Relaxed structures: P-62m Pd2Si(10-10) on P63/mmc SrCuAs(10-10)

5 cells of Pd2Si(10-10) on 3 of SrCuAs(10-10), with [1-216] along [1-21-3]; the film is strained by +1.0% and −5.0% in the plane and +2.9% along its normal. The learned potential PET-MAD placed the film on the substrate, for up to three pairs of terminations. DFT then relaxed up to 6 Å on each side of the interface, with the rest of the substrate held and the rest of the film rigid, and the same atoms of each slab alone.

The strained slab of P-62m Pd2Si(10-10) alone (90 Pd and 45 Si atoms), relaxed in r2SCAN+rVV10:
135
Lattice="4.242 8.5123 0 -8.484 8.5123 0 0 0 28.8" pbc="T T F"
Pd -0.238 2.677 6.543
Pd -1.058 5.923 6.544
Pd -1.884 9.155 6.5
Pd -2.828 12.947 6.508
Pd -3.512 15.975 6.513
Si -3.221 5.06 6.984
Si 2.733 6.937 6.974
Si -4.124 8.689 6.969
Si 1.78 10.541 6.978
Si -4.96 12.05 6.952
Pd 1.517 4.864 7.198
Pd -5.168 6.518 7.177
Pd 0.728 8.309 7.165
Pd -6.232 9.927 7.183
Pd -0.44 11.56 7.23
Pd 3.412 9.03 8.367
Pd -3.304 10.753 8.4
Pd -2.562 7.277 8.467
Pd -4.228 14.15 8.536
Pd -1.574 3.975 8.567
Si 0.554 2.583 8.719
Si -0.334 6.153 8.714
Si -7.117 7.806 8.692
Si -1.148 9.396 8.677
Si -2.047 12.909 8.691
Pd 1.851 6.787 9.25
Pd -4.94 8.507 9.241
Pd 1.004 10.222 9.248
Pd -5.761 11.85 9.238
Pd -4.087 4.994 9.255
Pd -0.816 2.315 10.695
Pd 0.768 4.617 10.748
Pd -1.672 5.779 10.714
Pd -6.024 6.328 10.738
Si -3.699 7.003 10.699
Si 2.251 8.72 10.7
Pd -2.52 9.151 10.664
Si -4.507 10.419 10.722
Pd -3.364 12.551 10.689
Si -5.378 13.822 10.726
Pd -4.217 16.004 10.683
Si -2.811 3.607 10.757
Pd -0.077 8.052 10.761
Pd -6.852 9.748 10.816
Pd -0.935 11.425 10.863
Pd -4.019 5.088 12.24
Pd 1.92 6.791 12.24
Pd -4.867 8.493 12.24
Pd 1.072 10.196 12.24
Pd -5.715 11.898 12.24
Si 0.562 2.703 12.645
Si -0.286 6.108 12.645
Si -7.073 7.81 12.645
Si -1.135 9.513 12.645
Si -1.983 12.918 12.645
Pd -1.591 3.954 12.965
Pd -2.44 7.359 12.965
Pd 3.499 9.061 12.965
Pd -3.288 10.763 12.965
Pd -4.136 14.168 12.965
Pd 1.38 4.806 14.22
Pd -5.407 6.509 14.22
Pd 0.532 8.211 14.22
Pd -6.255 9.914 14.22
Pd -0.316 11.616 14.22
Si -3.255 5.256 14.541
Si 2.683 6.959 14.541
Si -4.104 8.662 14.541
Si 1.835 10.364 14.541
Si -4.952 12.066 14.541
Pd -0.199 2.536 14.942
Pd -1.048 5.941 14.942
Pd -1.896 9.346 14.942
Pd -2.744 12.751 14.942
Pd -3.593 16.156 14.942
Pd -2.181 3.766 16.47
Si 0.142 4.462 16.472
Pd -4.648 4.897 16.475
Pd 1.291 6.6 16.475
Pd -3.029 7.171 16.47
Si -0.706 7.867 16.472
Pd -5.496 8.302 16.475
Pd 2.91 8.873 16.47
Si -7.494 9.569 16.472
Pd 0.442 10.005 16.475
Pd -3.877 10.576 16.47
Si -1.555 11.272 16.472
Pd -6.345 11.707 16.475
Pd -4.726 13.981 16.47
Si -2.403 14.677 16.472
Pd -0.194 2.532 18.014
Pd -1.043 5.937 18.014
Pd -1.891 9.342 18.014
Pd -2.74 12.747 18.014
Pd -3.588 16.152 18.014
Si -3.256 5.248 18.384
Si 2.683 6.951 18.384
Si -4.104 8.653 18.384
Si 1.835 10.356 18.384
Si -4.953 12.058 18.384
Pd 1.409 4.807 18.678
Pd -5.378 6.51 18.678
Pd 0.56 8.212 18.678
Pd -6.227 9.915 18.678
Pd -0.288 11.617 18.678
Pd -1.658 3.919 19.949
Pd -2.507 7.324 19.949
Pd 3.432 9.026 19.949
Pd -3.355 10.729 19.949
Pd -4.204 14.134 19.949
Si 0.464 2.681 20.332
Si -0.384 6.086 20.332
Si -7.171 7.788 20.332
Si -1.233 9.491 20.332
Si -2.081 12.896 20.332
Pd -4.07 5.053 20.661
Pd 1.869 6.756 20.661
Pd -4.918 8.458 20.661
Pd 1.02 10.16 20.661
Pd -5.767 11.863 20.661
Pd 0.639 4.568 21.888
Pd -6.148 6.271 21.888
Pd -0.209 7.973 21.888
Pd -6.996 9.676 21.888
Pd -1.058 11.378 21.888
Si -2.973 3.556 22.165
Si -3.821 6.961 22.165
Si 2.117 8.663 22.165
Si -4.67 10.366 22.165
Si -5.518 13.771 22.165
Pd -1.022 2.268 22.265
Pd -1.871 5.673 22.265
Pd -2.719 9.078 22.265
Pd -3.567 12.483 22.265
Pd -4.416 15.887 22.265

The interface (36 As, 36 Cu, 90 Pd, 45 Si and 36 Sr atoms), relaxed in r2SCAN+rVV10:
243
Lattice="4.242 8.5123 0 -8.484 8.5123 0 0 0 53.76" pbc="T T F"
Cu -6.363 6.383 7.311
Cu -2.121 6.383 7.311
Cu 2.121 6.383 7.311
As -4.242 6.378 8.146
As 0 6.378 8.146
As -4.242 14.89 8.146
Sr -2.12 4.232 9.415
Sr -6.36 8.537 9.417
Sr -2.118 8.537 9.417
Sr 2.124 8.537 9.417
Sr -6.362 12.745 9.415
Sr -2.12 12.745 9.415
As 0.001 2.127 10.54
As -4.24 10.64 10.54
As 0.001 10.64 10.54
Cu -4.245 6.385 10.585
Cu -0.002 6.385 10.585
Cu -4.245 14.897 10.585
Cu -2.12 2.131 11.807
As -2.123 6.383 11.797
As 2.119 6.383 11.797
Cu -6.362 10.643 11.807
Cu -2.12 10.643 11.807
As -2.123 14.896 11.797
Sr 0 0 13.027
Sr -4.242 4.256 13.027
Sr 0 4.256 13.027
Sr -4.242 8.512 13.027
Sr 0 8.512 13.027
Sr -4.242 12.768 13.027
As -2.121 2.128 14.251
Cu -6.363 6.384 14.251
Cu -2.121 6.384 14.251
Cu 2.121 6.384 14.251
As -6.363 10.64 14.251
As -2.121 10.64 14.251
Cu 0 2.128 15.476
As -4.242 6.384 15.476
As 0 6.384 15.476
Cu -4.242 10.64 15.476
Cu 0 10.64 15.476
As -4.242 14.897 15.476
Sr -2.121 4.256 16.7
Sr 2.121 4.256 16.7
Sr -6.363 8.512 16.7
Sr -2.121 8.512 16.7
Sr 2.121 8.512 16.7
Sr -2.121 12.768 16.7
As 0 2.128 17.925
Cu -4.242 6.384 17.925
Cu 0 6.384 17.925
As -4.242 10.64 17.925
As 0 10.64 17.925
Cu -4.242 14.897 17.925
Cu -2.121 2.128 19.149
As -6.363 6.384 19.149
As -2.121 6.384 19.149
As 2.121 6.384 19.149
Cu -6.363 10.64 19.149
Cu -2.121 10.64 19.149
Sr 0 0 20.374
Sr -4.242 4.256 20.374
Sr 0 4.256 20.374
Sr -4.242 8.512 20.374
Sr 0 8.512 20.374
Sr -4.242 12.768 20.374
As -2.121 2.128 21.598
Cu -6.363 6.384 21.598
Cu -2.121 6.384 21.598
Cu 2.121 6.384 21.598
As -6.363 10.64 21.598
As -2.121 10.64 21.598
Cu 0 2.128 22.823
As -4.242 6.384 22.823
As 0 6.384 22.823
Cu -4.242 10.64 22.823
Cu 0 10.64 22.823
As -4.242 14.897 22.823
Sr -2.116 12.807 24.045
Sr -2.105 4.299 24.077
Sr 2.105 4.262 24.073
Sr -6.368 8.5 24.063
Sr -2.108 8.49 24.061
Sr 2.113 8.478 24.063
As 0.011 10.672 25.237
As 0.03 2.105 25.261
Cu -4.232 6.438 25.259
Cu 0.005 6.387 25.29
As -4.282 10.645 25.258
Cu -4.25 14.88 25.25
Cu -2.13 10.647 26.26
Cu 2.14 10.608 26.281
As -6.378 6.408 26.45
As 2.123 6.337 26.471
As -2.098 6.438 26.482
Cu -6.387 10.623 26.506
Sr -4.266 4.576 27.738
Sr -4.274 12.823 27.784
Sr -4.249 16.796 27.793
Sr -4.276 8.477 27.866
Sr 0.028 4.466 28.03
Sr 0.099 8.229 28.028
As -2.003 2.233 28.591
As -1.964 10.495 28.575
As -6.413 10.609 28.899
Cu 0.149 10.867 29.484
Cu 0.003 1.8 29.971
Cu -2.307 12.145 30.174
Pd 2.585 6.266 30.55
Pd -4.861 11.421 30.748
Pd -3.342 4.476 30.84
Pd -4.021 7.733 30.822
Pd 1.891 9.439 30.847
Si -3.027 9.836 30.809
Si -2.075 6.509 30.906
Si -3.864 13.706 30.962
Si -1.342 3.272 31.142
Si 3.901 8.114 31.088
Pd 0.962 3.954 31.207
Pd -6.595 8.923 31.16
Pd 0.077 7.266 31.267
Pd -1.601 14.25 31.353
Pd -0.88 10.518 31.603
Pd -0.181 1.685 32.779
Pd -1.075 5.08 32.82
Si 1.194 5.792 32.788
Si -6.367 10.953 32.787
Si -5.487 7.534 32.916
Pd -1.966 8.361 32.902
Si 0.39 9.071 32.934
Pd -4.386 9.659 32.897
Si -0.547 12.59 32.86
Pd -5.282 13.157 32.91
Pd 2.401 7.865 33.029
Pd 1.485 11.277 33.021
Pd -2.854 11.977 32.973
Pd -3.553 15.413 32.961
Pd -3.558 6.13 33.059
Pd 0.861 3.821 34.398
Pd 0.013 7.186 34.438
Pd -6.734 9.047 34.432
Pd -0.87 10.626 34.434
Pd -1.669 14.072 34.459
Si -3.888 13.443 34.847
Si -1.324 3.143 34.867
Si -2.171 6.521 34.891
Si 3.796 8.299 34.888
Si -3.048 9.974 34.853
Pd -5.152 11.282 35.134
Pd -3.551 4.346 35.242
Pd 2.398 6.071 35.227
Pd -4.336 7.849 35.167
Pd 1.54 9.484 35.219
Pd 0.339 1.858 36.42
Pd -0.509 5.263 36.42
Pd -1.358 8.667 36.42
Pd -2.206 12.072 36.42
Pd -3.054 15.477 36.42
Si 1.642 4.01 36.742
Si -5.145 5.713 36.742
Si 0.794 7.415 36.742
Si -5.993 9.118 36.742
Si -0.055 10.82 36.742
Pd -2.089 2.992 37.143
Pd -2.937 6.397 37.143
Pd 3.002 8.1 37.143
Pd -3.786 9.802 37.143
Pd -4.634 13.207 37.143
Si -0.899 1.513 38.673
Pd 0.249 3.651 38.675
Pd -4.07 4.222 38.671
Si -1.748 4.918 38.673
Pd 1.868 5.925 38.671
Pd -0.599 7.056 38.675
Pd -4.919 7.627 38.671
Si -2.596 8.323 38.673
Pd -7.386 8.758 38.675
Pd 1.02 9.33 38.671
Pd -1.447 10.461 38.675
Pd -5.767 11.032 38.671
Si -3.445 11.728 38.673
Pd -2.296 13.866 38.675
Si -4.293 15.133 38.673
Pd -2.091 2.991 40.203
Pd -2.939 6.396 40.203
Pd 3 8.098 40.203
Pd -3.787 9.801 40.203
Pd -4.636 13.206 40.203
Si 1.642 4.01 40.607
Si -5.145 5.713 40.607
Si 0.793 7.415 40.607
Si -5.994 9.118 40.607
Si -0.055 10.82 40.607
Pd 0.337 1.856 40.927
Pd -0.512 5.261 40.927
Pd -1.36 8.666 40.927
Pd -2.208 12.071 40.927
Pd -3.057 15.476 40.927
Pd -3.517 4.402 42.125
Pd 2.421 6.104 42.125
Pd -4.366 7.806 42.125
Pd 1.573 9.509 42.125
Pd -5.214 11.211 42.125
Si -1.299 3.158 42.449
Si -2.148 6.563 42.449
Si 3.791 8.265 42.449
Si -2.996 9.968 42.449
Si -3.844 13.373 42.449
Pd 0.872 3.85 42.915
Pd 0.023 7.255 42.915
Pd -6.764 8.957 42.915
Pd -0.825 10.66 42.915
Pd -1.674 14.065 42.915
Pd -2.69 2.827 44.309
Pd -3.538 6.232 44.309
Pd 2.401 7.934 44.309
Pd -4.387 9.637 44.309
Pd -5.235 13.042 44.309
Pd -0.185 1.715 44.547
Pd -1.034 5.12 44.547
Si 1.255 5.801 44.478
Si -5.532 7.504 44.478
Pd -1.882 8.524 44.547
Si 0.406 9.206 44.478
Si -6.381 10.909 44.478
Pd -2.731 11.93 44.547
Si -0.442 12.611 44.478
Pd -3.579 15.334 44.547
Pd 1.009 3.901 46.019
Pd 0.161 7.306 46.019
Pd -6.626 9.008 46.019
Pd -0.687 10.71 46.019
Pd -1.536 14.115 46.019
Si -1.232 3.211 46.255
Si -2.08 6.616 46.255
Si 3.859 8.319 46.255
Si -2.928 10.021 46.255
Si -3.777 13.426 46.255
Pd -3.177 4.518 46.491
Pd 2.762 6.22 46.491
Pd -4.025 7.922 46.491
Pd 1.913 9.625 46.491
Pd -4.874 11.327 46.491

The strained slab of P-62m Pd2Si(10-10) alone (90 Pd and 45 Si atoms), relaxed in r2SCAN+rVV10:
135
Lattice="4.242 8.5123 0 -8.484 8.5123 0 0 0 28.8" pbc="T T F"
Pd -3.13 4.528 6.579
Pd 2.809 6.231 6.579
Pd -3.978 7.933 6.579
Pd 1.96 9.636 6.579
Pd -4.827 11.338 6.579
Si -1.184 3.231 6.781
Si -2.032 6.636 6.781
Si 3.906 8.338 6.781
Si -2.881 10.04 6.781
Si -3.729 13.445 6.781
Pd 1.051 3.913 7.041
Pd 0.203 7.317 7.041
Pd -6.584 9.02 7.041
Pd -0.646 10.723 7.041
Pd -1.494 14.127 7.041
Pd -0.159 1.733 8.456
Pd -1.007 5.138 8.456
Pd -1.856 8.543 8.456
Pd -2.704 11.948 8.456
Pd -3.552 15.353 8.456
Si 1.3 5.813 8.566
Si -5.487 7.515 8.566
Si 0.451 9.218 8.566
Si -6.336 10.92 8.566
Si -0.397 12.623 8.566
Pd -2.637 2.845 8.77
Pd -3.486 6.25 8.77
Pd 2.453 7.953 8.77
Pd -4.334 9.655 8.77
Pd -5.182 13.06 8.77
Pd 0.866 3.859 10.118
Pd 0.018 7.264 10.118
Pd -6.769 8.966 10.118
Pd -0.831 10.669 10.118
Pd -1.679 14.074 10.118
Si -1.293 3.171 10.646
Si -2.141 6.576 10.646
Si 3.797 8.279 10.646
Si -2.99 9.981 10.646
Si -3.838 13.386 10.646
Pd -3.549 4.399 10.948
Pd 2.39 6.102 10.948
Pd -4.397 7.804 10.948
Pd 1.541 9.507 10.948
Pd -5.246 11.209 10.948
Pd 0.348 1.867 12.147
Pd -0.501 5.271 12.147
Pd -1.349 8.676 12.147
Pd -2.197 12.081 12.147
Pd -3.046 15.486 12.147
Si 1.651 4.019 12.468
Si -5.136 5.722 12.468
Si 0.802 7.424 12.468
Si -5.985 9.127 12.468
Si -0.046 10.829 12.468
Pd -2.08 3.001 12.87
Pd -2.929 6.406 12.87
Pd 3.01 8.109 12.87
Pd -3.777 9.811 12.87
Pd -4.626 13.216 12.87
Si -0.891 1.522 14.4
Pd 0.258 3.66 14.402
Pd -4.062 4.231 14.398
Si -1.739 4.927 14.4
Pd 1.877 5.934 14.398
Pd -0.591 7.065 14.402
Pd -4.91 7.636 14.398
Si -2.588 8.332 14.4
Pd -7.378 8.767 14.402
Pd 1.028 9.339 14.398
Pd -1.439 10.47 14.402
Pd -5.759 11.041 14.398
Si -3.436 11.737 14.4
Pd -2.287 13.875 14.402
Si -4.284 15.142 14.4
Pd -2.082 3 15.93
Pd -2.93 6.405 15.93
Pd 3.008 8.107 15.93
Pd -3.779 9.81 15.93
Pd -4.627 13.214 15.93
Si 1.65 4.019 16.334
Si -5.137 5.722 16.334
Si 0.802 7.424 16.334
Si -5.985 9.127 16.334
Si -0.046 10.829 16.334
Pd 0.345 1.865 16.654
Pd -0.503 5.27 16.654
Pd -1.351 8.675 16.654
Pd -2.2 12.08 16.654
Pd -3.048 15.485 16.654
Pd -3.509 4.41 17.852
Pd 2.43 6.113 17.852
Pd -4.357 7.816 17.852
Pd 1.582 9.518 17.852
Pd -5.205 11.22 17.852
Si -1.291 3.167 18.176
Si -2.139 6.572 18.176
Si 3.799 8.274 18.176
Si -2.988 9.977 18.176
Si -3.836 13.382 18.176
Pd 0.88 3.859 18.642
Pd 0.032 7.264 18.642
Pd -6.755 8.966 18.642
Pd -0.817 10.669 18.642
Pd -1.665 14.074 18.642
Pd -2.681 2.836 20.036
Pd -3.53 6.241 20.036
Pd 2.409 7.943 20.036
Pd -4.378 9.646 20.036
Pd -5.226 13.051 20.036
Si 1.263 5.81 20.205
Si -5.524 7.513 20.205
Si 0.415 9.215 20.205
Si -6.372 10.918 20.205
Si -0.433 12.62 20.205
Pd -0.177 1.724 20.274
Pd -1.025 5.129 20.274
Pd -1.874 8.534 20.274
Pd -2.722 11.938 20.274
Pd -3.571 15.343 20.274
Pd 1.018 3.909 21.746
Pd 0.169 7.314 21.746
Pd -6.618 9.017 21.746
Pd -0.679 10.719 21.746
Pd -1.527 14.124 21.746
Si -1.223 3.22 21.982
Si -2.072 6.625 21.982
Si 3.867 8.328 21.982
Si -2.92 10.03 21.982
Si -3.768 13.435 21.982
Pd -3.168 4.527 22.218
Pd 2.77 6.229 22.218
Pd -4.017 7.931 22.218
Pd 1.922 9.634 22.218
Pd -4.865 11.336 22.218

The interface (36 As, 36 Cu, 90 Pd, 45 Si and 36 Sr atoms), relaxed in r2SCAN+rVV10:
243
Lattice="4.242 8.5123 0 -8.484 8.5123 0 0 0 53.76" pbc="T T F"
Cu -6.363 6.383 7.212
Cu -2.121 6.383 7.212
Cu 2.121 6.383 7.212
As -4.242 6.378 8.047
As 0 6.378 8.047
As -4.242 14.89 8.047
Sr -2.12 4.232 9.315
Sr -6.36 8.537 9.318
Sr -2.118 8.537 9.318
Sr 2.124 8.537 9.318
Sr -6.362 12.745 9.315
Sr -2.12 12.745 9.315
As 0.001 2.127 10.441
As -4.24 10.64 10.441
As 0.001 10.64 10.441
Cu -4.245 6.385 10.486
Cu -0.002 6.385 10.486
Cu -4.245 14.897 10.486
Cu -2.12 2.131 11.708
As -2.123 6.383 11.697
As 2.119 6.383 11.697
Cu -6.362 10.643 11.708
Cu -2.12 10.643 11.708
As -2.123 14.896 11.697
Sr 0 0 12.927
Sr -4.242 4.256 12.927
Sr 0 4.256 12.927
Sr -4.242 8.512 12.927
Sr 0 8.512 12.927
Sr -4.242 12.768 12.927
As -2.121 2.128 14.152
Cu -6.363 6.384 14.152
Cu -2.121 6.384 14.152
Cu 2.121 6.384 14.152
As -6.363 10.64 14.152
As -2.121 10.64 14.152
Cu 0 2.128 15.376
As -4.242 6.384 15.376
As 0 6.384 15.376
Cu -4.242 10.64 15.376
Cu 0 10.64 15.376
As -4.242 14.897 15.376
Sr -2.121 4.256 16.601
Sr 2.121 4.256 16.601
Sr -6.363 8.512 16.601
Sr -2.121 8.512 16.601
Sr 2.121 8.512 16.601
Sr -2.121 12.768 16.601
As 0 2.128 17.825
Cu -4.242 6.384 17.825
Cu 0 6.384 17.825
As -4.242 10.64 17.825
As 0 10.64 17.825
Cu -4.242 14.897 17.825
Cu -2.121 2.128 19.05
As -6.363 6.384 19.05
As -2.121 6.384 19.05
As 2.121 6.384 19.05
Cu -6.363 10.64 19.05
Cu -2.121 10.64 19.05
Sr 0 0 20.274
Sr -4.242 4.256 20.274
Sr 0 4.256 20.274
Sr -4.242 8.512 20.274
Sr 0 8.512 20.274
Sr -4.242 12.768 20.274
As -2.121 2.128 21.499
Cu -6.363 6.384 21.499
Cu -2.121 6.384 21.499
Cu 2.121 6.384 21.499
As -6.363 10.64 21.499
As -2.121 10.64 21.499
Cu 0 2.128 22.724
As -4.242 6.384 22.724
As 0 6.384 22.724
Cu -4.242 10.64 22.724
Cu 0 10.64 22.724
As -4.242 14.897 22.724
Sr -6.365 8.48 23.945
Sr -2.116 4.292 23.961
Sr 2.115 4.283 23.959
Sr -2.104 8.513 23.975
Sr 2.107 8.479 23.978
Sr -2.118 12.786 23.966
As -0.009 2.114 25.136
As -4.198 10.639 25.138
Cu -4.236 6.413 25.152
Cu -0.004 6.396 25.188
As -0.022 10.669 25.17
Cu -4.25 14.849 25.166
Cu -6.34 10.645 26.149
Cu -2.136 2.148 26.212
As 2.098 6.341 26.383
As -6.35 6.375 26.351
As -2.126 6.44 26.369
Cu -2.105 10.682 26.388
Sr -4.232 16.768 27.621
Sr -4.23 4.465 27.664
Sr -4.222 8.505 27.681
Sr -0.107 4.47 27.822
Sr -4.208 12.838 27.813
Sr -0.021 8.254 27.993
As 2.07 10.505 28.536
As -6.489 10.824 28.456
As -2.061 10.682 28.778
Cu -0.074 1.94 29.483
Cu 0.051 10.874 29.803
Cu -6.38 9.108 30.003
Si 2.235 6.207 30.722
Pd -2.651 6.526 30.689
Pd -3.593 9.978 30.725
Si -4.661 7.713 30.829
Pd 3.366 8.318 30.838
Pd -4.413 13.272 30.83
Pd -1.789 3.331 30.899
Pd -0.087 5.601 30.949
Si -5.654 11.23 30.917
Pd -1.839 12.373 30.871
Si -3.814 4.539 30.954
Si 1.369 9.534 31.142
Pd -2.771 15.438 31.13
Pd -1.016 8.799 31.195
Pd 0.599 2.06 31.826
Pd 1.89 4.38 32.415
Pd 1.105 7.554 32.445
Pd -4.931 5.938 32.512
Pd -5.672 9.18 32.498
Pd 0.113 11.099 32.481
Si -1.186 6.903 32.736
Si -2.131 10.412 32.713
Si -0.395 3.923 32.83
Si -2.888 13.586 32.781
Si -7.916 8.448 32.862
Pd -3.217 8.198 33.067
Pd -2.552 4.824 33.218
Pd -4.254 11.546 33.16
Pd -4.981 14.989 33.192
Pd 2.5 9.861 33.281
Pd -0.206 9.09 34.444
Pd 0.554 5.686 34.459
Pd -6.222 7.365 34.504
Pd -6.888 10.832 34.491
Pd -1.078 12.519 34.508
Si -5.786 12.986 34.74
Si -4.074 6.174 34.771
Si 1.881 7.837 34.757
Si -4.879 9.437 34.762
Si 1.018 11.239 34.758
Pd -0.984 3.388 35.123
Pd -1.856 6.835 35.119
Pd -2.693 10.204 35.091
Pd -3.559 13.582 35.125
Pd 4.09 8.534 35.153
Si 0.189 1.93 36.684
Pd 1.338 4.067 36.686
Pd -2.982 4.639 36.682
Si -0.66 5.335 36.684
Pd -5.449 5.77 36.686
Pd 2.957 6.341 36.682
Pd 0.489 7.472 36.686
Pd -3.83 8.044 36.682
Si -1.508 8.74 36.684
Pd -6.298 9.175 36.686
Pd 2.108 9.746 36.682
Pd -0.359 10.877 36.686
Pd -4.679 11.449 36.682
Si -2.356 12.145 36.684
Si -3.205 15.55 36.684
Pd -1.002 3.407 38.214
Pd -1.851 6.812 38.214
Pd 4.088 8.515 38.214
Pd -2.699 10.217 38.214
Pd -3.547 13.622 38.214
Si -4.057 6.129 38.618
Si 1.882 7.832 38.618
Si -4.905 9.534 38.618
Si 1.033 11.237 38.618
Si -5.754 12.939 38.618
Pd 0.577 5.677 38.938
Pd -6.21 7.38 38.938
Pd -0.272 9.082 38.938
Pd -7.059 10.785 38.938
Pd -1.12 12.487 38.938
Pd -2.39 4.828 40.193
Pd -3.239 8.233 40.193
Pd 2.7 9.935 40.193
Pd -4.087 11.638 40.193
Pd -4.935 15.043 40.193
Si -0.239 3.576 40.514
Si -1.087 6.981 40.514
Si -7.874 8.683 40.514
Si -1.936 10.386 40.514
Si -2.784 13.79 40.514
Pd 1.969 4.26 40.915
Pd -4.818 5.963 40.915
Pd 1.121 7.665 40.915
Pd -5.667 9.367 40.915
Pd 0.272 11.07 40.915
Pd 0.811 2.088 42.374
Si -3.632 4.483 42.414
Pd -0.038 5.493 42.374
Si 2.307 6.185 42.414
Pd -6.825 7.195 42.374
Si -4.48 7.888 42.414
Pd -0.886 8.898 42.374
Si 1.459 9.59 42.414
Si -5.328 11.293 42.414
Pd -1.735 12.303 42.374
Pd -1.636 3.219 42.462
Pd -2.484 6.624 42.462
Pd 3.454 8.326 42.462
Pd -3.333 10.029 42.462
Pd -4.181 13.434 42.462
Pd 1.924 4.244 43.893
Pd -4.863 5.947 43.893
Pd 1.076 7.649 43.893
Pd -5.711 9.352 43.893
Pd 0.227 11.054 43.893
Si -0.249 3.521 44.399
Si -1.097 6.926 44.399
Si -7.884 8.628 44.399
Si -1.946 10.331 44.399
Si -2.794 13.736 44.399
Pd -2.449 4.792 44.695
Pd -3.297 8.197 44.695
Pd 2.641 9.899 44.695
Pd -4.146 11.601 44.695
Pd -4.994 15.007 44.695
Pd 0.748 5.74 45.926
Pd -6.039 7.442 45.926
Pd -0.1 9.145 45.926
Pd -6.887 10.847 45.926
Pd -0.948 12.55 45.926
Si -3.993 6.154 46.173
Si 1.946 7.857 46.173
Si -4.841 9.559 46.173
Si 1.098 11.262 46.173
Si -5.689 12.964 46.173
Pd -0.915 3.425 46.609
Pd -1.764 6.83 46.609
Pd 4.175 8.532 46.609
Pd -2.612 10.234 46.609
Pd -3.461 13.639 46.609

The strained slab of P-62m Pd2Si(10-10) alone (90 Pd and 45 Si atoms), relaxed in r2SCAN+rVV10:
135
Lattice="4.242 8.5123 0 -8.484 8.5123 0 0 0 28.8" pbc="T T F"
Pd -1.841 3.15 6.503
Pd -2.69 6.555 6.503
Pd 3.249 8.258 6.504
Pd -3.538 9.96 6.503
Pd -4.386 13.368 6.504
Si -3.805 4.429 6.622
Si 2.133 6.132 6.623
Si -4.653 7.836 6.622
Si 1.285 9.537 6.62
Si -5.5 11.241 6.621
Pd 0.663 2.044 6.939
Pd -0.187 5.448 6.943
Pd -6.973 7.153 6.942
Pd -1.035 8.853 6.939
Pd -1.883 12.258 6.943
Pd 1.892 4.226 8.124
Pd -4.896 5.93 8.123
Pd 1.042 7.633 8.124
Pd -5.744 9.336 8.125
Pd 0.194 11.035 8.124
Si -0.389 3.556 8.464
Si -1.239 6.963 8.465
Si -8.025 8.666 8.465
Si -2.087 10.366 8.464
Si -2.935 13.775 8.465
Pd -2.509 4.785 8.833
Pd -3.358 8.191 8.835
Pd 2.581 9.893 8.834
Pd -4.204 11.597 8.833
Pd -5.056 15 8.835
Pd 0.577 5.682 10.114
Pd -6.211 7.384 10.114
Pd -0.274 9.086 10.114
Pd -7.062 10.788 10.114
Pd -1.12 12.491 10.114
Si -4.094 6.12 10.411
Si 1.844 7.824 10.411
Si -4.943 9.527 10.411
Si 0.996 11.228 10.411
Si -5.79 12.929 10.411
Pd -1.033 3.401 10.788
Pd -1.881 6.804 10.787
Pd 4.058 8.507 10.788
Pd -2.729 10.211 10.788
Pd -3.577 13.615 10.788
Si 0.16 1.927 12.332
Pd 1.308 4.064 12.334
Pd -3.011 4.636 12.33
Si -0.689 5.332 12.332
Pd -5.479 5.767 12.334
Pd 2.928 6.338 12.33
Pd 0.46 7.469 12.334
Pd -3.86 8.041 12.33
Si -1.537 8.737 12.332
Pd -6.327 9.172 12.334
Pd 2.079 9.743 12.33
Pd -0.388 10.874 12.334
Pd -4.708 11.446 12.33
Si -2.385 12.142 12.332
Si -3.234 15.546 12.332
Pd -1.031 3.404 13.862
Pd -1.88 6.809 13.862
Pd 4.059 8.512 13.862
Pd -2.728 10.214 13.862
Pd -3.577 13.619 13.862
Si -4.086 6.126 14.266
Si 1.853 7.829 14.266
Si -4.934 9.531 14.266
Si 1.004 11.234 14.266
Si -5.783 12.936 14.266
Pd 0.548 5.674 14.586
Pd -6.24 7.377 14.586
Pd -0.301 9.079 14.586
Pd -7.088 10.782 14.586
Pd -1.149 12.484 14.586
Pd -2.419 4.825 15.841
Pd -3.268 8.23 15.841
Pd 2.671 9.932 15.841
Pd -4.116 11.635 15.841
Pd -4.965 15.04 15.841
Si -0.268 3.572 16.162
Si -1.116 6.977 16.162
Si -7.904 8.68 16.162
Si -1.965 10.382 16.162
Si -2.813 13.787 16.162
Pd 1.94 4.257 16.563
Pd -4.847 5.959 16.563
Pd 1.091 7.662 16.563
Pd -5.696 9.364 16.563
Pd 0.243 11.067 16.563
Pd 0.781 2.085 18.022
Pd -0.067 5.49 18.022
Pd -6.854 7.192 18.022
Pd -0.915 8.895 18.022
Pd -1.764 12.3 18.022
Pd -1.665 3.216 18.11
Si -3.661 4.48 18.062
Si 2.278 6.182 18.062
Pd -2.513 6.62 18.11
Si -4.509 7.885 18.062
Pd 3.425 8.323 18.11
Si 1.43 9.587 18.062
Pd -3.362 10.025 18.11
Si -5.358 11.29 18.062
Pd -4.21 13.43 18.11
Pd 1.895 4.241 19.541
Pd -4.892 5.944 19.541
Pd 1.046 7.646 19.541
Pd -5.741 9.349 19.541
Pd 0.198 11.051 19.541
Si -0.278 3.518 20.047
Si -1.126 6.923 20.047
Si -7.914 8.625 20.047
Si -1.975 10.328 20.047
Si -2.823 13.733 20.047
Pd -2.478 4.789 20.343
Pd -3.326 8.194 20.343
Pd 2.612 9.896 20.343
Pd -4.175 11.598 20.343
Pd -5.023 15.003 20.343
Pd 0.719 5.737 21.574
Pd -6.068 7.439 21.574
Pd -0.129 9.141 21.574
Pd -6.916 10.844 21.574
Pd -0.977 12.546 21.574
Si -4.022 6.151 21.821
Si 1.917 7.854 21.821
Si -4.87 9.556 21.821
Si 1.068 11.258 21.821
Si -5.719 12.961 21.821
Pd -0.945 3.421 22.257
Pd -1.793 6.826 22.257
Pd 4.146 8.529 22.257
Pd -2.642 10.231 22.257
Pd -3.49 13.636 22.257
